Relaxed point defects in YB3C3 (Pm-3n)

Each is one defect in a periodic cell, named by the atoms that it adds and removes. Nearby atoms may have rearranged, and its site needn't be the most stable one. Unless it was free, the lattice is the bulk crystal's, which may come from another functional.

One interstitial C atom (B48C49Y16, charge +2), relaxed in r2SCAN:
113
Lattice="9.603 0 0 0 9.603 0 0 0 9.603" pbc="T T T"
B 7.194 1.198 0.003
C 1.198 2.38 0.012
C 3.595 2.379 0.008
C 8.403 2.384 0.013
B 2.404 3.593 0.039
C 3.582 7.22 0.011
C 2.411 0.003 1.194
C 1.199 1.196 1.194
B 4.804 2.388 1.193
B 9.535 2.454 1.207
C 2.421 4.817 1.206
C 7.209 4.796 1.195
B 0.004 7.19 1.195
B 4.788 7.209 1.195
C 7.187 9.59 1.184
B 3.601 0.038 2.403
C 4.811 1.208 2.405
C 9.585 1.198 2.39
Y 7.144 2.416 2.417
C 0.016 3.596 2.39
C 4.823 3.609 2.41
B 1.198 4.805 2.391
B 3.632 4.834 2.402
B 6.007 4.808 2.397
B 8.405 4.797 2.392
C 4.81 6.014 2.391
C 9.596 5.998 2.39
Y 2.418 7.152 2.414
Y 7.191 7.186 2.405
C 0.017 8.405 2.386
C 4.779 8.415 2.396
B 5.999 9.596 2.399
B 8.395 9.593 2.355
B 1.196 9.544 2.452
Y 2.565 2.567 2.569
C 2.377 0.008 3.592
B 0.035 2.405 3.598
B 4.832 2.405 3.632
C 2.399 4.815 3.608
C 7.2 4.795 3.595
B 0.001 7.203 3.592
B 4.794 7.211 3.598
C 7.218 9.6 3.581
B 2.39 1.196 4.807
B 7.211 1.196 4.788
C 1.208 2.418 4.81
C 3.608 2.396 4.825
C 6.014 2.406 4.809
C 8.416 2.382 4.774
B 2.402 3.629 4.832
B 7.209 3.598 4.79
Y 4.819 4.82 4.82
Y 9.59 4.811 4.803
B 2.398 6.006 4.809
B 7.207 5.996 4.791
C 1.197 7.209 4.785
C 3.596 7.199 4.804
C 5.998 7.209 4.785
C 8.399 7.19 4.795
B 2.392 8.402 4.792
B 7.202 8.397 4.784
Y 4.806 9.589 4.81
Y 9.578 9.582 4.845
C 2.401 -0.001 5.997
B 4.809 2.395 6.007
B 9.597 2.396 5.996
C 2.404 4.814 6.013
C 7.215 4.793 5.997
B 4.79 7.202 5.998
B 9.597 7.187 5.988
C 7.187 9.601 5.982
B 1.197 0 7.192
C 4.788 1.194 7.199
C 9.577 1.185 7.178
Y 2.414 2.414 7.154
Y 7.189 2.407 7.19
C 0.016 3.578 7.23
C 4.806 3.596 7.207
B 1.197 4.785 7.211
B 3.597 4.79 7.208
B 5.998 4.79 7.203
B 8.399 4.787 7.202
C 4.781 5.996 7.201
C 9.592 5.982 7.178
Y 2.407 7.191 7.186
Y 7.177 7.174 7.173
C 4.798 8.398 7.2
C 9.598 8.387 7.182
B 3.592 9.601 7.199
B 5.99 9.596 7.188
B 8.365 9.593 7.162
C 2.379 0.002 8.4
B 4.797 2.395 8.402
B 9.595 2.353 8.402
C 2.38 4.765 8.417
C 7.191 4.787 8.397
B 4.788 7.203 8.397
B 9.595 7.162 8.366
C 7.175 9.585 8.386
Y 9.432 9.428 9.432
B 2.463 1.186 9.54
C 5.999 2.401 9.593
B 7.2 3.593 9.598
Y 4.808 4.804 9.587
Y 9.583 4.841 9.58
B 2.4 5.999 9.598
B 7.189 5.987 9.598
C 1.187 7.186 9.577
C 5.985 7.185 9.587
C 8.389 7.171 9.598
B 2.36 8.397 9.592
B 7.165 8.363 9.591
Y 4.855 9.578 9.581

One interstitial C atom (B48C49Y16, charge -2), relaxed in r2SCAN:
113
Lattice="9.603 0 0 0 9.603 0 0 0 9.603" pbc="T T T"
Y 9.536 0 0.006
C 3.598 2.401 0.001
C 5.997 2.376 0.021
B 7.196 3.568 0.002
Y 9.536 4.782 0.026
C 1.183 7.185 0
C 3.623 7.184 0.009
C 6.002 7.183 0
C 8.376 7.193 0.013
B 2.397 8.35 0.028
B 7.195 8.387 0.014
Y 4.803 9.584 0.037
B 2.405 1.025 0.178
C 1.201 1.887 0.521
B 4.792 2.39 1.19
C 2.399 4.817 1.177
C 7.198 4.785 1.2
B 4.803 7.182 1.209
B 9.589 7.177 1.206
C 7.212 9.595 1.222
C 2.471 9.428 1.298
B 9.602 2.215 1.383
C 4.789 1.17 2.402
Y 2.468 2.392 2.41
Y 7.192 2.356 2.4
C 0.008 3.553 2.429
C 4.817 3.585 2.411
B 1.196 4.759 2.383
B 3.602 4.787 2.376
B 6.001 4.776 2.398
B 8.394 4.758 2.403
C 4.797 5.979 2.393
C 9.584 5.963 2.402
Y 2.396 7.159 2.402
Y 7.206 7.169 2.405
C 9.594 8.347 2.42
C 4.846 8.364 2.441
B 5.999 9.572 2.424
B 1.199 9.537 2.459
B 3.628 9.53 2.451
B 8.37 9.543 2.467
C 9.529 1.091 2.573
B 4.803 2.38 3.61
B 9.6 2.365 3.646
C 2.395 4.776 3.582
C 7.193 4.774 3.598
B 4.818 7.184 3.612
B 9.597 7.173 3.611
C 2.408 9.573 3.648
C 7.152 9.557 3.631
B 2.409 1.185 4.823
B 7.195 1.181 4.814
C 1.212 2.391 4.809
C 3.621 2.379 4.807
C 5.996 2.391 4.812
C 8.374 2.38 4.808
B 2.402 3.585 4.798
B 7.19 3.589 4.801
Y 4.79 4.781 4.783
Y 9.593 4.785 4.784
B 2.406 5.985 4.793
B 7.183 5.996 4.804
C 1.198 7.186 4.807
C 3.605 7.181 4.805
C 6 7.194 4.802
C 8.394 7.188 4.812
B 2.402 8.383 4.821
B 7.182 8.383 4.809
Y 0.002 9.59 4.841
Y 4.792 9.593 4.83
B 4.801 2.39 6.01
B 9.597 2.406 5.973
C 2.426 4.796 5.968
C 7.164 4.827 5.981
B 4.815 7.189 5.997
B 9.592 7.201 6.008
C 2.414 9.593 6.032
C 7.203 9.597 6.016
C 9.535 3.678 7.051
B 1.198 0.005 7.234
B 8.397 0.015 7.211
C 0.001 1.212 7.178
C 4.801 1.187 7.21
Y 2.452 2.366 7.232
Y 7.19 2.421 7.201
C 4.808 3.6 7.215
B 1.196 4.832 7.161
B 3.632 4.841 7.161
B 5.999 4.807 7.184
B 8.363 4.832 7.153
C 4.835 6.01 7.164
C 9.57 6.024 7.196
Y 2.406 7.21 7.206
Y 7.21 7.212 7.213
C 4.803 8.394 7.219
C 9.601 8.411 7.22
B 3.601 9.59 7.239
B 5.997 9.593 7.217
B 9.576 2.558 8.253
C 2.458 4.946 8.314
B 4.799 2.382 8.427
C 7.184 4.781 8.393
B 4.807 7.188 8.404
B 9.595 7.198 8.41
C 2.381 9.561 8.443
C 7.177 9.582 8.41
C 1.192 2.899 9.112
B 2.412 3.754 9.439
B 7.202 1.2 9.598
C 8.394 2.385 9.567
Y 4.807 4.786 9.567
B 2.401 6.023 9.585
B 7.194 5.988 9.602

One interstitial C atom (B48C49Y16, charge -4), loosely relaxed in r2SCAN:
113
Lattice="9.603 0 0 0 9.603 0 0 0 9.603" pbc="T T T"
Y 9.337 0.036 0.001
C 5.998 2.367 0.024
Y 9.524 4.728 0.029
C 1.156 7.148 0.003
C 3.61 7.194 0.023
C 5.997 7.237 0.024
C 8.365 7.203 0.007
B 7.149 8.412 0.017
Y 4.612 0.221 0.055
B 2.343 8.28 0.071
B 2.133 0.68 0.283
C 1.195 1.812 0.579
C 7.232 0.021 1.231
B 4.82 2.522 1.153
C 2.389 4.837 1.213
C 7.221 4.796 1.171
B 4.79 7.228 1.214
B 9.567 7.159 1.213
C 2.355 9.232 1.405
B 0.259 2.109 1.713
Y 7.386 2.333 2.167
C 4.766 1.163 2.365
Y 2.657 2.394 2.353
C 0.031 3.526 2.437
C 4.864 3.604 2.437
B 1.198 4.739 2.398
B 3.61 4.797 2.383
B 6.027 4.776 2.389
B 8.392 4.753 2.397
C 9.586 5.934 2.42
C 4.802 5.985 2.385
Y 2.355 7.101 2.45
Y 7.188 7.189 2.398
C 9.524 8.296 2.437
C 4.852 8.371 2.447
B 6 9.599 2.395
B 3.612 9.484 2.474
B 8.385 9.519 2.512
B 1.198 9.445 2.552
C 0.04 0.986 2.763
B 4.847 2.376 3.584
C 2.399 4.759 3.601
C 7.21 4.778 3.586
B 9.566 7.146 3.628
B 4.82 7.182 3.612
C 7.146 9.553 3.625
B 0.051 2.32 3.714
C 2.475 9.558 3.698
B 7.198 3.578 4.745
B 2.43 1.178 4.835
B 7.209 1.178 4.767
C 1.238 2.389 4.846
C 3.632 2.384 4.794
C 6.001 2.367 4.757
C 8.386 2.371 4.799
B 2.421 3.576 4.811
Y 0.02 4.764 4.779
Y 4.818 4.773 4.766
B 2.414 5.976 4.806
B 7.201 5.997 4.799
C 1.198 7.175 4.82
C 3.608 7.165 4.813
C 5.999 7.188 4.806
C 8.389 7.182 4.831
B 2.432 8.368 4.849
B 7.178 8.383 4.812
Y 4.812 9.597 4.806
Y 0.038 9.548 4.895
C 7.195 0.004 6.009
B 0.009 2.395 5.994
B 4.806 2.398 5.976
C 2.442 4.797 5.976
C 7.179 4.829 5.956
B 4.798 7.196 5.998
B 9.585 7.189 6.019
C 2.412 9.577 6.061
C 9.557 3.687 7.047
Y 7.165 2.456 7.057
C 4.855 3.632 7.139
B 5.999 4.849 7.146
B 8.367 4.84 7.143
B 5.972 0.004 7.217
B 8.386 0.01 7.198
C 0.005 1.179 7.157
C 4.775 1.219 7.199
B 1.197 4.832 7.161
B 3.63 4.85 7.157
C 4.819 6.038 7.168
C 9.556 6.019 7.198
Y 2.378 7.212 7.231
Y 7.181 7.229 7.222
C 4.787 8.409 7.217
C 9.599 8.394 7.236
B 3.605 9.597 7.241
Y 2.474 2.358 7.27
B 1.197 9.595 7.257
B 9.557 2.539 8.244
C 2.438 4.946 8.308
B 4.826 2.513 8.398
C 7.141 4.856 8.363
B 4.798 7.247 8.418
B 9.577 7.184 8.419
C 7.134 9.56 8.391
C 2.363 9.556 8.47
C 8.245 2.437 9.173
C 1.196 2.828 9.166
B 7.178 1.244 9.466
B 7.169 3.599 9.482
B 2.439 3.749 9.454
Y 4.832 4.936 9.543
C 3.75 2.818 9.558
B 2.385 6 9.601
B 7.192 6.02 9.596

One interstitial C atom (B48C49Y16, charge -1, atomic moments summing to 0.8 μB), loosely relaxed in r2SCAN:
113
Lattice="9.603 0 0 0 9.603 0 0 0 9.603" pbc="T T T"
B 7.204 1.176 0.001
C 3.595 2.396 0.004
C 5.998 2.385 0.007
B 7.206 3.592 0.006
Y 9.551 4.82 0.026
C 1.184 7.186 0.001
C 3.628 7.186 0.011
C 6.002 7.184 0.002
C 8.384 7.187 0.014
B 2.405 8.346 0.031
B 7.198 8.377 0.017
Y 4.807 9.572 0.039
Y 9.551 9.556 0.005
B 2.408 1.018 0.181
C 1.196 1.885 0.51
B 4.792 2.39 1.214
C 2.398 4.811 1.171
C 7.2 4.79 1.198
B 4.805 7.183 1.213
B 9.597 7.183 1.215
C 7.211 9.592 1.221
C 2.473 9.427 1.299
B 9.59 2.212 1.38
C 4.783 1.173 2.405
Y 2.447 2.394 2.44
Y 7.19 2.355 2.421
C 0.01 3.55 2.423
C 4.814 3.581 2.412
B 1.196 4.759 2.376
B 3.6 4.789 2.373
B 6 4.776 2.395
B 8.393 4.754 2.407
C 4.794 5.979 2.394
C 9.583 5.961 2.398
Y 2.405 7.162 2.412
Y 7.196 7.169 2.416
C 4.85 8.366 2.444
C 9.593 8.352 2.425
B 5.999 9.575 2.425
B 1.198 9.543 2.458
B 3.63 9.528 2.451
B 8.367 9.546 2.467
C 9.526 1.095 2.573
B 4.803 2.381 3.617
B 9.592 2.366 3.65
C 2.392 4.776 3.578
C 7.191 4.777 3.598
B 4.815 7.186 3.614
B 9.597 7.171 3.609
C 2.407 9.573 3.648
C 7.151 9.553 3.632
B 2.4 1.177 4.821
B 7.193 1.178 4.816
C 1.211 2.392 4.807
C 3.614 2.377 4.805
C 5.996 2.39 4.813
C 8.369 2.381 4.809
B 2.4 3.593 4.794
B 7.189 3.592 4.801
Y 4.795 4.796 4.783
Y 9.588 4.793 4.785
B 2.403 5.986 4.79
B 7.184 5.995 4.806
C 1.199 7.191 4.805
C 3.603 7.181 4.81
C 6 7.193 4.8
C 8.396 7.186 4.813
B 2.405 8.385 4.825
B 7.183 8.38 4.81
Y 4.802 9.579 4.828
Y 9.595 9.584 4.837
B 4.806 2.391 6.003
B 9.592 2.405 5.966
C 2.428 4.799 5.967
C 7.164 4.824 5.981
B 4.817 7.188 6
B 9.597 7.202 6.009
C 2.414 9.594 6.037
C 7.204 9.597 6.019
C 9.539 3.676 7.047
B 1.199 0.013 7.24
B 8.396 0.015 7.211
C 4.797 1.19 7.207
C 9.599 1.217 7.186
Y 2.443 2.36 7.175
Y 7.19 2.424 7.197
C 4.804 3.599 7.21
B 1.197 4.832 7.159
B 3.631 4.839 7.162
B 5.999 4.808 7.184
B 8.364 4.829 7.152
C 4.833 6.009 7.166
C 9.568 6.024 7.195
Y 2.412 7.207 7.201
Y 7.203 7.21 7.199
C 0.003 8.414 7.219
C 4.807 8.393 7.222
B 3.604 9.583 7.245
B 5.997 9.597 7.22
B 9.579 2.558 8.236
C 2.457 4.946 8.316
B 4.788 2.383 8.402
C 7.191 4.783 8.392
B 4.809 7.185 8.403
B 9.599 7.197 8.402
C 2.384 9.568 8.448
C 7.181 9.58 8.417
C 1.195 2.883 9.112
B 2.412 3.761 9.435
C 8.398 2.387 9.593
Y 4.806 4.797 9.567
B 2.407 6.029 9.584
B 7.188 5.992 9.597

One interstitial C atom (B48C49Y16, charge -3, atomic moments summing to 0.8 μB), relaxed in r2SCAN:
113
Lattice="9.603 0 0 0 9.603 0 0 0 9.603" pbc="T T T"
Y 4.68 0.175 0.038
C 5.998 2.359 0.032
Y 9.531 4.737 0.019
C 1.164 7.148 0.001
C 3.616 7.185 0.017
C 6 7.225 0.025
C 8.37 7.199 0.005
B 7.155 8.402 0.016
B 2.36 8.279 0.057
B 2.149 0.713 0.262
C 1.196 1.824 0.567
C 7.24 0.016 1.228
B 4.812 2.502 1.158
C 2.391 4.833 1.212
C 7.225 4.793 1.179
B 4.793 7.217 1.212
B 9.576 7.159 1.212
C 2.375 9.269 1.374
B 0.245 2.129 1.681
Y 7.318 2.354 2.215
C 4.758 1.164 2.374
Y 2.639 2.402 2.385
C 0.025 3.524 2.435
C 4.871 3.598 2.434
B 1.195 4.739 2.393
B 3.614 4.796 2.381
B 6.029 4.779 2.394
B 8.394 4.756 2.399
C 9.585 5.94 2.419
C 4.805 5.984 2.39
Y 2.363 7.104 2.44
Y 7.195 7.186 2.403
C 9.548 8.309 2.432
C 4.848 8.375 2.436
B 6 9.597 2.397
B 1.198 9.462 2.533
B 3.611 9.498 2.465
B 8.386 9.53 2.497
C 0.023 1.016 2.727
B 4.842 2.375 3.594
C 2.397 4.756 3.595
C 7.214 4.776 3.591
B 4.818 7.186 3.606
B 9.573 7.153 3.626
C 7.151 9.562 3.62
B 0.034 2.333 3.717
C 2.449 9.56 3.686
B 2.422 1.179 4.834
B 7.205 1.18 4.778
C 1.231 2.39 4.846
C 3.627 2.387 4.797
C 5.998 2.365 4.77
C 8.381 2.375 4.811
B 2.414 3.58 4.811
B 7.194 3.581 4.761
Y 0.006 4.772 4.789
Y 4.814 4.777 4.772
B 2.412 5.976 4.801
B 7.198 6.002 4.798
C 1.197 7.176 4.818
C 3.607 7.168 4.805
C 5.999 7.196 4.798
C 8.39 7.19 4.827
B 2.424 8.37 4.843
B 7.179 8.389 4.808
Y 4.804 9.592 4.808
Y 0.032 9.555 4.891
C 7.191 0.001 6.011
B 0.002 2.398 5.997
B 4.801 2.397 5.984
C 2.44 4.802 5.976
C 7.171 4.832 5.96
B 4.799 7.196 5.993
B 9.585 7.194 6.018
C 2.413 9.577 6.054
Y 7.163 2.451 7.087
C 9.552 3.688 7.053
B 8.363 4.839 7.144
B 8.382 0.012 7.199
C 0.003 1.18 7.161
C 4.772 1.213 7.203
C 4.849 3.626 7.154
B 1.197 4.832 7.163
B 5.999 4.843 7.153
B 3.633 4.85 7.157
C 4.826 6.035 7.163
C 9.557 6.02 7.194
Y 2.39 7.205 7.221
Y 7.184 7.223 7.217
C 4.784 8.404 7.218
C 9.601 8.401 7.238
B 3.602 9.596 7.238
B 5.97 9.602 7.215
Y 2.467 2.369 7.259
B 1.2 9.601 7.256
B 9.558 2.541 8.248
C 2.445 4.942 8.309
B 4.821 2.497 8.405
C 7.148 4.841 8.369
B 4.803 7.234 8.414
B 9.584 7.185 8.415
C 7.128 9.562 8.396
C 2.368 9.558 8.471
C 8.266 2.429 9.221
C 1.197 2.837 9.156
B 7.186 1.235 9.491
B 7.176 3.591 9.499
B 2.438 3.746 9.453
Y 4.833 4.908 9.545
Y 9.358 0.006 9.594
C 3.73 2.773 9.567
B 2.393 5.997 9.598
B 7.196 6.011 9.598

One interstitial C atom (B48C49Y16, charge -5, atomic moments summing to 0.8 μB), relaxed in r2SCAN:
113
Lattice="9.603 0 0 0 9.603 0 0 0 9.603" pbc="T T T"
Y 9.336 0.063 0.017
C 5.999 2.363 0.029
Y 9.527 4.731 0.033
C 1.158 7.149 0.011
C 3.612 7.201 0.021
C 5.999 7.238 0.02
C 8.366 7.202 0.006
B 7.149 8.414 0.012
Y 4.571 0.23 0.068
B 2.33 8.288 0.075
B 2.133 0.663 0.279
C 1.197 1.813 0.577
C 7.228 0.01 1.234
B 4.824 2.528 1.151
C 2.389 4.835 1.214
C 7.22 4.794 1.167
B 4.792 7.231 1.213
B 9.566 7.159 1.215
C 2.359 9.23 1.416
B 0.262 2.112 1.729
Y 7.424 2.324 2.162
Y 2.66 2.374 2.326
C 4.769 1.158 2.378
C 0.041 3.53 2.447
C 4.86 3.605 2.433
B 1.199 4.734 2.404
B 3.61 4.795 2.383
B 6.025 4.774 2.385
B 8.387 4.755 2.395
C 9.585 5.931 2.418
C 4.8 5.986 2.391
Y 7.179 7.195 2.391
C 9.522 8.293 2.44
C 4.859 8.366 2.444
B 6 9.601 2.393
Y 2.355 7.098 2.452
B 3.624 9.478 2.484
B 8.373 9.51 2.516
B 1.198 9.44 2.553
C 0.037 0.975 2.764
B 4.848 2.378 3.581
C 2.404 4.762 3.604
C 7.206 4.779 3.585
B 9.561 7.143 3.628
B 4.818 7.182 3.617
C 7.139 9.552 3.629
B 0.064 2.315 3.707
C 2.475 9.554 3.701
B 7.197 3.579 4.744
Y 4.819 0.002 4.798
B 2.433 1.176 4.834
B 7.206 1.18 4.762
C 1.237 2.38 4.845
C 3.631 2.386 4.792
C 5.999 2.372 4.758
C 8.386 2.37 4.794
B 2.416 3.574 4.808
Y 0.015 4.756 4.773
Y 4.812 4.773 4.756
B 2.413 5.975 4.812
B 7.199 5.994 4.798
C 1.197 7.171 4.824
C 3.608 7.168 4.818
C 5.999 7.183 4.811
C 8.388 7.177 4.827
B 7.178 8.377 4.814
B 2.435 8.368 4.851
Y 0.038 9.543 4.896
C 7.195 0.002 6.008
B 0.006 2.395 5.992
B 4.804 2.403 5.973
C 2.436 4.791 5.976
C 7.178 4.827 5.957
B 4.797 7.197 6.001
B 9.583 7.182 6.019
C 2.412 9.578 6.062
C 9.557 3.688 7.04
Y 7.163 2.466 7.059
C 4.856 3.635 7.134
B 8.37 4.841 7.139
B 5.999 4.853 7.144
B 5.973 0.007 7.221
B 8.386 0.009 7.199
C 0.005 1.179 7.159
C 4.779 1.226 7.2
B 1.197 4.833 7.162
B 3.626 4.856 7.154
C 4.817 6.039 7.169
C 9.561 6.019 7.205
Y 2.38 7.221 7.238
Y 7.185 7.24 7.223
C 4.791 8.411 7.215
C 9.594 8.391 7.231
B 3.61 9.601 7.236
Y 2.473 2.355 7.264
B 1.196 9.591 7.26
B 9.56 2.54 8.243
C 2.44 4.956 8.308
B 4.829 2.509 8.397
C 7.143 4.861 8.362
B 9.581 7.189 8.42
B 4.802 7.253 8.417
C 7.138 9.564 8.389
C 2.353 9.546 8.464
C 8.246 2.442 9.172
C 1.198 2.831 9.162
B 7.174 1.243 9.466
B 7.169 3.599 9.487
B 2.438 3.751 9.453
Y 4.833 4.935 9.533
C 3.751 2.823 9.553
B 2.388 6.003 9.602
B 7.191 6.023 9.593

One interstitial Y atom (B48C48Y17, charge +3), loosely relaxed in r2SCAN:
113
Lattice="9.603 0 0 0 9.603 0 0 0 9.603" pbc="T T T"
C 8.349 2.498 0.001
Y 9.588 4.803 0.01
B 2.435 5.854 0.046
C 8.409 7.257 0.006
B 7.088 8.362 0.012
C 3.738 6.926 0.088
C 1.234 7.007 0.075
Y 8.721 0.294 0.369
B 2.586 7.819 0.39
B 4.81 2.425 1.204
B 9.6 2.449 1.211
C 2.429 4.716 1.237
C 7.222 4.838 1.211
B 9.585 7.206 1.22
B 4.855 7.127 1.268
C 2.539 9.092 1.35
C 6.993 9.489 1.362
Y 2.437 2.264 2.311
C 0.013 1.182 2.39
C 4.741 1.187 2.354
C 4.861 3.58 2.412
C 9.596 3.589 2.407
B 3.627 4.741 2.407
B 1.208 4.758 2.4
B 6.034 4.789 2.428
B 8.411 4.797 2.405
C 0.007 5.983 2.422
B 1.206 9.493 2.359
B 3.652 9.466 2.424
Y 7.149 2.432 2.469
C 4.836 5.948 2.465
Y 7.184 7.122 2.454
C 4.84 8.319 2.499
C 9.55 8.39 2.451
B 8.305 9.543 2.546
B 5.919 9.559 2.475
Y 2.42 7.021 2.66
C 2.404 0.024 3.565
B 0.023 2.386 3.589
B 4.802 2.39 3.597
C 2.402 4.78 3.604
C 7.23 4.802 3.614
B 9.599 7.18 3.633
C 7.154 0.017 3.67
B 4.839 7.159 3.674
B 2.428 1.233 4.739
B 2.405 3.627 4.735
B 7.219 1.203 4.828
C 1.213 2.416 4.768
C 3.613 2.424 4.75
C 6.031 2.421 4.768
C 8.416 2.388 4.786
B 7.233 3.613 4.779
Y 4.836 4.798 4.792
Y 9.601 4.81 4.804
B 2.409 5.979 4.836
B 7.231 6.003 4.832
C 1.219 7.21 4.809
C 3.614 7.175 4.832
C 6.027 7.195 4.85
C 8.426 7.208 4.835
B 2.424 8.395 4.785
B 7.217 8.386 4.833
Y 0.014 9.591 4.797
Y 4.838 9.598 4.811
B 4.843 2.441 5.934
C 2.482 9.598 5.901
B 9.598 2.419 5.955
C 7.237 4.802 5.999
C 2.404 4.853 5.996
B 0.049 7.237 6.014
B 4.816 7.217 6.01
C 7.245 9.56 6.031
Y 2.432 2.635 6.947
B 1.343 0.181 7.043
B 3.721 0.154 7.103
C 9.587 1.219 7.147
C 4.932 1.271 7.101
Y 7.213 2.464 7.073
C 4.809 3.648 7.141
B 6.022 0.031 7.206
B 8.418 0.012 7.237
C 0.015 3.624 7.184
B 1.206 4.844 7.213
B 3.634 4.84 7.188
B 6.023 4.823 7.181
B 8.408 4.824 7.201
C 4.845 6.021 7.185
C 9.589 6.033 7.218
Y 2.521 7.21 7.179
Y 7.201 7.198 7.181
C 0.122 8.441 7.22
C 4.778 8.429 7.257
C 2.602 0.599 8.09
B 4.824 2.458 8.328
C 7.102 0.082 8.423
B 0.001 2.39 8.382
C 2.415 4.784 8.375
C 7.21 4.838 8.388
B 0.023 7.176 8.439
B 4.84 7.163 8.406
B 2.49 1.632 9.247
Y 1.188 9.256 9.246
B 6.993 1.453 9.478
C 5.965 2.544 9.523
C 1.163 2.418 9.564
C 3.682 2.519 9.574
B 2.427 3.636 9.576
B 7.2 3.685 9.593
Y 4.866 4.782 9.598
B 7.222 6.021 9.596
C 6.011 7.195 9.598
Y 4.578 9.563 9.573

One interstitial Y atom (B48C48Y17, charge +1), loosely relaxed in r2SCAN:
113
Lattice="9.603 0 0 0 9.603 0 0 0 9.603" pbc="T T T"
Y 4.799 0.014 0.008
C 3.7 2.466 0.023
Y 0.051 4.528 0.043
Y 4.806 4.825 0.017
B 7.152 5.905 0.03
B 7.088 8.327 0.03
B 7.246 1.209 0.129
B 7.164 3.655 0.149
C 8.315 6.944 0.055
C 3.589 7.234 0.068
Y 0.291 1.263 0.283
C 8.235 2.569 0.531
C 2.343 0.12 1.161
B 4.825 2.414 1.223
C 2.347 4.772 1.19
B 4.788 7.208 1.218
C 7.155 9.55 1.219
C 7.11 4.845 1.291
B 9.598 7.045 1.264
B 9.284 2.602 1.798
B 1.17 0.021 2.387
B 3.575 0.043 2.373
C 4.789 1.204 2.398
Y 2.362 2.492 2.367
C 4.784 3.609 2.439
B 3.593 4.804 2.398
C 4.754 6.019 2.412
C 9.598 5.999 2.434
Y 2.431 7.206 2.418
C 4.778 8.416 2.396
C 9.59 8.389 2.37
B 5.983 9.578 2.418
B 8.368 9.587 2.442
B 1.209 4.833 2.459
B 5.944 4.83 2.452
B 8.329 4.848 2.502
Y 7.15 7.178 2.465
C 9.508 1.204 2.604
Y 6.977 2.391 2.598
C 9.538 3.749 2.729
B 4.76 2.397 3.617
C 2.428 4.845 3.598
B 0.009 7.215 3.603
B 4.775 7.22 3.609
C 2.391 9.581 3.57
C 7.167 9.585 3.635
C 7.136 4.832 3.663
B 9.564 2.432 3.76
B 2.404 1.174 4.752
C 1.244 2.41 4.818
C 3.622 2.376 4.75
C 6.011 2.404 4.842
B 2.421 3.625 4.764
Y 4.812 4.814 4.808
Y 0.003 4.876 4.832
B 2.435 6.023 4.795
B 7.18 6.026 4.823
C 1.214 7.216 4.781
C 3.616 7.22 4.821
C 5.995 7.23 4.796
C 8.399 7.206 4.796
B 2.411 8.408 4.79
B 7.199 8.406 4.818
Y 0.005 9.583 4.799
Y 4.813 9.592 4.79
B 7.21 1.188 4.866
C 8.37 2.404 4.892
B 7.195 3.619 4.87
B 0.046 2.42 5.959
B 4.888 2.395 5.986
C 2.47 4.81 5.965
C 7.19 4.846 6.029
B 0.01 7.199 5.963
B 4.832 7.22 6.001
C 2.432 9.598 5.988
C 7.223 9.582 6.035
Y 2.685 2.375 6.943
C 0.06 3.696 7.042
B 1.278 4.823 7.145
C 0.03 5.964 7.104
B 6.036 0.007 7.225
C 0.052 1.155 7.186
C 4.851 1.197 7.195
C 4.852 3.603 7.188
B 3.667 4.839 7.17
B 6.012 4.785 7.216
B 8.393 4.808 7.184
C 4.838 6.022 7.194
Y 7.153 7.15 7.164
Y 2.502 7.196 7.165
C 0.024 8.341 7.16
C 4.845 8.4 7.222
B 1.239 9.59 7.218
B 3.652 9.573 7.189
B 8.41 9.58 7.2
Y 7.295 2.426 7.336
B 0.395 2.507 7.916
C 2.514 4.933 8.343
B 0.06 6.968 8.251
B 4.863 2.417 8.386
C 7.244 4.734 8.415
B 4.79 7.21 8.413
C 2.499 9.57 8.389
C 7.243 9.592 8.439
C 1.552 2.606 8.95
B 2.552 1.312 9.434
B 2.525 3.708 9.434
Y 9.323 8.723 9.42
C 1.213 7.088 9.545
C 6.034 2.393 9.586
B 2.413 6.009 9.598
C 5.965 7.156 9.586
B 2.388 8.414 9.591
